Relaxed structures: I-42d CdSnAs2(110) on P3221 SiO2(01-11)

2 cells of CdSnAs2(110) on 3 of SiO2(01-11), with [1-11] along [1-213]; the film is strained by −0.6% and −3.0% in the plane and +1.3% along its normal. The learned potential PET-MAD placed the film on the substrate, for up to three pairs of terminations. DFT then relaxed up to 6 Å on each side of the interface, with the rest of the substrate held and the rest of the film rigid, and the same atoms of each slab alone.

The interface (44 As, 22 Cd, 108 O, 54 Si and 22 Sn atoms), relaxed in r2SCAN+rVV10:
250
Lattice="-2.437 6.8404 0 -12.185 -6.8404 0 0 0 56" pbc="T T F"
O -13.514 -1.362 6.577
O -8.64 -1.362 6.577
O -3.766 -1.362 6.577
O -10.377 -3.368 7.376
O -7.94 3.472 7.376
O -3.065 3.472 7.376
Si -9.454 -2.025 7.691
Si -4.58 -2.025 7.691
Si -2.143 4.815 7.691
O -12.298 -5.225 7.841
O -9.861 1.616 7.841
O -4.987 1.616 7.841
Si -10.875 -4.575 8.262
Si -8.438 2.265 8.262
Si -3.564 2.265 8.262
O -12.319 0.99 8.39
O -7.445 0.99 8.39
O -2.571 0.99 8.39
O -10.539 -0.976 8.48
O -5.665 -0.976 8.48
Si -10.815 0.562 8.547
Si -5.941 0.562 8.547
Si -1.067 0.562 8.547
O -3.228 5.864 8.48
O -13.479 -2.534 9.049
O -8.605 -2.534 9.049
O -6.168 4.306 9.049
O -11.085 -4.132 9.822
O -8.648 2.708 9.822
O -3.774 2.708 9.822
O -10.47 0.84 10.493
O -5.596 0.84 10.493
O -0.722 0.84 10.493
Si -13.465 -2.137 10.581
Si -8.591 -2.137 10.581
Si -6.154 4.703 10.581
O -12.473 -0.868 10.864
O -7.599 -0.867 10.864
O -2.725 -0.868 10.864
Si -12.012 -4.604 11.015
Si -9.575 2.236 11.015
Si -4.701 2.236 11.015
O -10.006 -1.704 11.216
O -5.132 -1.704 11.216
O -2.695 5.136 11.216
O -13.042 -3.454 11.444
O -8.168 -3.454 11.444
Si -11.025 -0.511 11.435
Si -6.151 -0.511 11.435
Si -1.277 -0.511 11.435
O -5.731 3.386 11.444
O -11.078 -4.918 12.27
O -8.641 1.922 12.27
O -3.767 1.922 12.27
O -11.078 -0.194 13.011
O -6.204 -0.194 13.011
O -1.33 -0.194 13.011
Si -11.053 -4.657 13.866
Si -8.616 2.183 13.866
Si -3.742 2.183 13.866
O -12.947 -1.725 14.014
O -8.073 -1.725 14.014
O -3.199 -1.725 14.014
O -10.093 -3.396 14.186
O -7.656 3.445 14.186
O -2.782 3.444 14.186
Si -12.012 -0.438 14.301
Si -7.138 -0.438 14.301
Si -2.264 -0.438 14.301
O -12.53 -4.321 14.416
O -10.093 2.519 14.416
O -5.219 2.519 14.416
O -12.947 0.849 14.588
O -8.073 0.849 14.588
O -3.199 0.849 14.588
Si -13.49 -3.06 14.737
Si -8.616 -3.06 14.737
Si -6.179 3.78 14.737
O -11.078 -0.683 15.592
O -6.204 -0.683 15.592
O -1.33 -0.683 15.592
O -13.515 -2.799 16.332
O -8.641 -2.799 16.332
O -6.204 4.042 16.332
Si -11.053 -0.421 17.187
Si -6.179 -0.421 17.187
Si -1.305 -0.421 17.187
O -10.51 -4.33 17.335
O -8.073 2.51 17.335
O -3.199 2.51 17.335
O -10.093 0.84 17.508
O -5.219 0.84 17.508
O -0.345 0.84 17.508
Si -9.575 -3.043 17.623
Si -7.138 3.797 17.623
Si -2.264 3.797 17.623
O -12.53 -0.085 17.738
O -7.656 -0.085 17.738
O -2.782 -0.085 17.738
O -10.51 -1.756 17.91
O -5.636 -1.756 17.91
O -3.199 5.085 17.91
Si -11.053 -5.665 18.058
Si -8.616 1.176 18.058
Si -3.742 1.176 18.058
O -8.641 -3.287 18.913
O -6.204 3.553 18.913
O -1.33 3.553 18.913
O -11.078 -5.403 19.654
O -8.641 1.437 19.654
O -3.767 1.437 19.654
Si -8.611 -3.079 20.518
Si -13.489 -3.042 20.519
Si -6.148 3.881 20.504
O -5.779 -0.046 20.573
O -10.518 -0.166 20.692
O -0.611 -0.106 20.808
O -5.155 5.123 20.796
O -12.524 -1.793 20.885
O -7.668 -1.822 20.873
Si -9.577 1.123 20.921
Si -4.783 1.193 20.892
Si -11.924 -5.605 21.013
O -10.097 -2.769 21.053
O -5.175 -2.586 21.069
O -2.783 4.12 21.056
O -12.945 -4.375 21.234
O -8.057 -4.421 21.222
O -5.624 2.533 21.222
Si -11.035 -1.507 21.438
Si -6.207 -1.381 21.389
Si -3.694 5.4 21.443
O -8.552 0.81 22.122
O -3.951 0.787 22.201
O -10.913 -5.634 22.282
O -10.997 -1.338 23.047
O -6.231 -1.086 22.985
O -3.747 5.61 23.031
Si -8.547 1.238 23.667
Si -3.763 1.18 23.746
O -2.732 2.423 23.754
Si -10.898 -5.547 23.905
O -7.572 2.51 23.851
O -13.047 -2.676 24.018
O -10.053 1.621 24.069
O -5.638 4.197 24.103
O -8.01 -2.575 24.201
Si -11.961 -1.508 24.347
O -12.422 -5.23 24.402
Si -7.07 -1.258 24.361
Si -4.619 5.444 24.392
O -9.954 -4.362 24.524
O -12.81 -0.121 24.46
O -3.142 -0.071 24.524
O -5.154 1.605 24.48
O -8.057 0.011 24.585
Si -1.404 2.764 24.598
Si -6.217 2.822 24.691
Si -8.391 -4.014 24.828
O -11.17 -1.912 25.702
O -6.14 -1.349 25.656
O -3.763 5.262 25.702
Cd -0.896 0.151 26.847
As -4.872 -0.93 26.899
As -1.935 2.558 26.865
As -7.446 -4.129 27.006
Sn -7.256 3.26 27.058
Sn -12.208 -2.65 27.43
Cd -10.209 0.198 27.427
As -12.824 -0.15 27.457
Cd -3.567 3.474 28.983
Sn -6.168 -0.098 29.142
As -6.04 2.507 29.213
Cd -8.485 -3.45 29.335
As -8.675 -0.826 29.282
As -1.402 -0.742 29.399
As -11.05 -3.822 29.501
Sn -13.702 0.391 29.757
As -5.103 -0.836 31.435
As -2.688 2.622 31.444
Cd -7.235 3.405 31.399
Sn -2.653 0.01 31.539
Sn -9.791 0.072 31.495
As -12.263 -0.67 31.6
As -9.762 2.654 31.556
Cd -12.46 -3.269 31.652
As -11.096 -4.172 33.716
Sn -8.635 -3.364 33.702
As -8.68 -0.778 33.681
Cd -13.513 0.056 33.698
Cd -6.202 0.056 33.698
As -6.222 2.668 33.716
Sn -3.761 3.476 33.702
As -3.806 6.063 33.681
As -7.439 -4.173 35.874
Sn -12.29 -3.363 35.89
As -12.337 -0.776 35.91
As -5.026 -0.776 35.91
Cd -9.858 0.055 35.893
Cd -2.547 0.055 35.893
As -2.565 2.667 35.874
Sn -7.416 3.477 35.89
As -11.117 -4.198 38.066
Cd -8.639 -3.364 38.084
As -8.659 -0.752 38.102
As -1.348 -0.752 38.102
Sn -13.509 0.056 38.087
Sn -6.198 0.056 38.087
As -6.243 2.643 38.066
Cd -3.765 3.477 38.084
Cd -12.295 -3.365 40.279
As -12.313 -0.753 40.26
As -5.002 -0.753 40.26
Sn -9.853 0.057 40.275
Sn -2.542 0.057 40.275
As -9.9 2.644 40.296
As -2.589 2.644 40.296
Cd -7.421 3.475 40.279
As -11.096 -4.172 42.487
Sn -8.635 -3.364 42.473
As -8.68 -0.778 42.452
Cd -13.513 0.056 42.469
Cd -6.202 0.056 42.469
As -6.222 2.668 42.487
Sn -3.761 3.476 42.473
As -3.806 6.063 42.452
Sn -12.287 -3.337 44.643
Cd -9.886 0.069 44.619
Cd -2.575 0.069 44.619
Sn -7.413 3.504 44.643
As -7.449 -4.157 44.681
As -12.368 -0.744 44.68
As -5.057 -0.744 44.68
As -2.575 2.684 44.681
As -11.066 -4.171 46.787
As -8.717 -0.816 46.826
As -6.192 2.669 46.787
As -3.844 6.025 46.826
Sn -13.578 0.075 46.874
Sn -6.267 0.075 46.874
Cd -8.543 -3.438 47.026
Cd -3.669 3.402 47.026
Cd -12.699 -3.171 48.541
Cd -7.825 3.669 48.541
Sn -10.185 0.405 48.575
Sn -2.874 0.405 48.575
As -12.502 -0.599 49.16
As -5.191 -0.599 49.16
As -7.628 -4.095 49.451
As -2.754 2.745 49.451

The strained slab of I-42d CdSnAs2(110) alone (44 As, 22 Cd and 22 Sn atoms), relaxed in r2SCAN+rVV10:
88
Lattice="-2.437 6.8404 0 -12.185 -6.8404 0 0 0 35.84" pbc="T T F"
As -7.591 -4.066 6.524
As -2.717 2.774 6.524
As -12.565 -0.663 6.862
As -5.253 -0.663 6.862
Sn -12.754 -3.175 7.455
Cd -10.199 0.364 7.466
Cd -2.888 0.364 7.466
Sn -7.88 3.665 7.455
Cd -8.51 -3.44 8.961
Cd -3.636 3.4 8.961
Sn -13.571 0.112 9.143
Sn -6.26 0.112 9.143
As -11.069 -4.126 9.17
As -8.69 -0.814 9.228
As -6.195 2.714 9.171
As -3.816 6.026 9.228
As -7.503 -4.209 11.333
As -12.375 -0.741 11.315
As -5.064 -0.74 11.315
As -2.629 2.631 11.333
Cd -12.333 -3.353 11.383
Sn -9.899 0.033 11.373
Sn -2.588 0.033 11.373
Cd -7.459 3.487 11.383
Sn -8.653 -3.38 13.54
As -8.699 -0.793 13.52
Cd -13.532 0.04 13.537
Cd -6.221 0.04 13.537
Sn -3.779 3.46 13.54
As -3.825 6.047 13.52
As -11.115 -4.188 13.555
As -6.241 2.652 13.555
Sn -12.309 -3.379 15.728
As -12.356 -0.792 15.749
As -5.045 -0.792 15.749
Cd -9.877 0.039 15.732
Cd -2.566 0.039 15.732
As -9.895 2.651 15.713
As -2.584 2.651 15.713
Sn -7.434 3.461 15.728
As -11.136 -4.214 17.905
Cd -8.658 -3.38 17.922
As -8.678 -0.768 17.94
As -1.367 -0.768 17.94
Sn -13.527 0.04 17.926
Sn -6.216 0.04 17.926
As -6.262 2.627 17.905
Cd -3.784 3.461 17.922
Cd -12.314 -3.381 20.118
As -12.332 -0.769 20.099
As -5.021 -0.769 20.099
Sn -9.871 0.041 20.114
Sn -2.561 0.041 20.114
As -9.919 2.628 20.135
As -2.608 2.628 20.135
Cd -7.44 3.459 20.118
As -11.115 -4.188 22.326
Sn -8.653 -3.38 22.312
As -8.699 -0.793 22.291
Cd -13.532 0.04 22.308
Cd -6.221 0.04 22.308
As -6.241 2.652 22.326
Sn -3.779 3.46 22.312
As -3.825 6.047 22.291
As -7.468 -4.172 24.52
Sn -12.306 -3.353 24.482
As -12.387 -0.76 24.519
As -5.076 -0.76 24.519
Cd -9.904 0.053 24.458
Cd -2.593 0.053 24.458
As -2.594 2.668 24.52
Sn -7.431 3.488 24.482
As -11.085 -4.187 26.626
As -6.21 2.654 26.626
As -8.736 -0.832 26.665
Sn -13.597 0.059 26.713
Sn -6.286 0.059 26.713
As -3.862 6.009 26.665
Cd -8.562 -3.454 26.864
Cd -3.688 3.387 26.864
Cd -12.718 -3.187 28.38
Sn -10.204 0.389 28.414
Sn -2.893 0.389 28.414
Cd -7.844 3.653 28.38
As -12.521 -0.614 28.998
As -5.21 -0.614 28.998
As -7.647 -4.111 29.29
As -2.773 2.729 29.29
